Relaxed structures from a DFT study of the Σ3 (552)/(112)[1-10] asymmetric tilt grain boundary in bcc Nb

They can include metastable forms and reference structures, such as a clean host or a free molecule. Learned potentials proposed many of the starting structures, and made any amorphous part.

One form of the boundary (Nb60), relaxed in r2SCAN:
60
Lattice="4.6718 0 0 0 8.5825 0.008 0 2.9806 27.2438" pbc="T T T"
Nb 0 2.688 0.463
Nb 2.336 1.114 0.867
Nb 0 8.11 1.363
Nb 2.336 6.514 1.837
Nb 0 4.958 2.183
Nb 2.336 3.325 2.694
Nb 0 1.718 3.165
Nb 2.336 8.775 3.554
Nb 0 7.148 4.09
Nb 2.336 5.546 4.58
Nb 0 4.024 4.692
Nb 2.336 2.482 5.478
Nb 0 0.891 6.044
Nb 2.336 7.974 6.045
Nb 0 6.466 6.82
Nb 0 3.591 7.153
Nb 2.336 4.776 8.121
Nb 2.336 1.878 8.178
Nb 2.336 7.595 8.469
Nb 0 5.738 9.529
Nb 0 8.657 9.54
Nb 0 2.908 9.643
Nb 2.336 3.868 10.909
Nb 2.336 9.583 10.908
Nb 2.336 6.71 10.956
Nb 0 1.952 12.277
Nb 0 4.838 12.286
Nb 0 7.699 12.273
Nb 2.336 2.92 13.613
Nb 2.336 5.794 13.621
Nb 2.336 8.668 13.628
Nb 0 3.889 14.968
Nb 0 6.751 14.955
Nb 0 9.636 14.965
Nb 2.336 2.006 16.333
Nb 2.336 4.879 16.285
Nb 2.336 7.721 16.332
Nb 0 8.681 17.598
Nb 0 2.932 17.701
Nb 0 5.851 17.713
Nb 2.336 3.993 18.772
Nb 2.336 6.812 19.12
Nb 2.336 9.71 19.063
Nb 0 7.998 20.088
Nb 0 5.123 20.421
Nb 2.336 3.614 21.196
Nb 0 10.698 21.197
Nb 2.336 9.107 21.763
Nb 0 7.565 22.549
Nb 2.336 6.042 22.661
Nb 0 4.441 23.151
Nb 2.336 2.814 23.687
Nb 0 9.871 24.076
Nb 2.336 8.264 24.547
Nb 0 6.631 25.059
Nb 2.336 5.074 25.404
Nb 0 3.478 25.878
Nb 2.336 10.475 26.374
Nb 0 8.901 26.778
Nb 2.336 7.272 27.244

One form of the boundary (Nb58), relaxed in r2SCAN:
{"group": "P2_1/m", "cell": {"a": 8.583, "b": 4.672, "c": 26.271, "beta": 90.13}, "sites": [["Nb", "2e", 0.0185, 0.25, 0.0937], ["Nb", "2e", 0.0223, 0.75, 0.2878], ["Nb", "2e", 0.0529, 0.25, 0.4732], ["Nb", "2e", 0.0569, 0.75, 0.6295], ["Nb", "2e", 0.0607, 0.25, 0.8221], ["Nb", "2e", 0.091, 0.75, 0.01], ["Nb", "2e", 0.1139, 0.25, 0.1958], ["Nb", "2e", 0.1585, 0.75, 0.7339], ["Nb", "2e", 0.1598, 0.75, 0.4207], ["Nb", "2e", 0.1645, 0.25, 0.5758], ["Nb", "2e", 0.166, 0.25, 0.924], ["Nb", "2e", 0.1894, 0.25, 0.2907], ["Nb", "2e", 0.202, 0.75, 0.1134], ["Nb", "2e", 0.2508, 0.75, 0.8385], ["Nb", "2e", 0.2748, 0.75, 0.5259], ["Nb", "2e", 0.2762, 0.25, 0.0265], ["Nb", "2e", 0.2812, 0.25, 0.673], ["Nb", "2e", 0.2919, 0.25, 0.3793], ["Nb", "2e", 0.2969, 0.75, 0.2162], ["Nb", "2e", 0.3436, 0.25, 0.7682], ["Nb", "2e", 0.3521, 0.75, 0.9413], ["Nb", "2e", 0.3851, 0.75, 0.6279], ["Nb", "2e", 0.3866, 0.25, 0.1328], ["Nb", "2e", 0.3888, 0.25, 0.4756], ["Nb", "2e", 0.3893, 0.75, 0.3179], ["Nb", "2e", 0.4355, 0.25, 0.8608], ["Nb", "2e", 0.4595, 0.75, 0.0419], ["Nb", "2e", 0.4978, 0.25, 0.577], ["Nb", "2e", 0.4997, 0.75, 0.7388]]}

One form of the boundary (Nb62), relaxed in r2SCAN:
62
Lattice="4.6718 0 0 0 8.5825 -0.009 0 3.3043 28.2124" pbc="T T T"
Nb 3.504 3.512 0.267
Nb 1.168 1.926 0.719
Nb 3.504 0.339 1.117
Nb 1.168 7.297 1.532
Nb 3.504 5.706 1.987
Nb 1.168 4.139 2.489
Nb 3.504 2.588 2.961
Nb 1.168 1 3.441
Nb 3.504 8.004 3.652
Nb 1.168 6.365 4.251
Nb 3.504 4.748 4.766
Nb 1.168 3.249 5.394
Nb 3.504 1.742 5.515
Nb 3.504 7.207 6.067
Nb 1.168 8.795 6.385
Nb 1.168 5.708 6.974
Nb 3.504 4.134 7.632
Nb 3.504 1.303 8.007
Nb 3.504 6.979 8.514
Nb 1.168 2.542 9.054
Nb 1.168 8.225 9.421
Nb 1.168 5.315 9.57
Nb 3.504 3.479 10.49
Nb 3.504 9.271 10.691
Nb 3.504 6.387 10.993
Nb 1.168 1.642 12.019
Nb 1.168 4.422 12.034
Nb 1.168 7.39 12.174
Nb 3.504 2.565 13.332
Nb 3.504 5.402 13.456
Nb 3.504 8.365 13.513
Nb 1.168 3.492 14.703
Nb 1.168 6.455 14.76
Nb 1.168 9.292 14.883
Nb 3.504 4.467 16.042
Nb 3.504 7.435 16.182
Nb 3.504 10.215 16.197
Nb 1.168 5.471 17.222
Nb 1.168 2.586 17.525
Nb 1.168 8.379 17.726
Nb 3.504 6.542 18.646
Nb 3.504 3.632 18.795
Nb 3.504 9.315 19.162
Nb 1.168 4.878 19.702
Nb 1.168 10.554 20.209
Nb 1.168 7.724 20.584
Nb 3.504 6.149 21.242
Nb 3.504 3.062 21.831
Nb 1.168 4.65 22.149
Nb 1.168 10.115 22.7
Nb 3.504 8.608 22.822
Nb 1.168 7.109 23.449
Nb 3.504 5.492 23.965
Nb 1.168 3.854 24.564
Nb 3.504 10.857 24.775
Nb 1.168 9.269 25.255
Nb 3.504 7.719 25.727
Nb 1.168 6.151 26.229
Nb 3.504 4.56 26.684
Nb 1.168 11.518 27.098
Nb 3.504 9.931 27.497
Nb 1.168 8.345 27.949
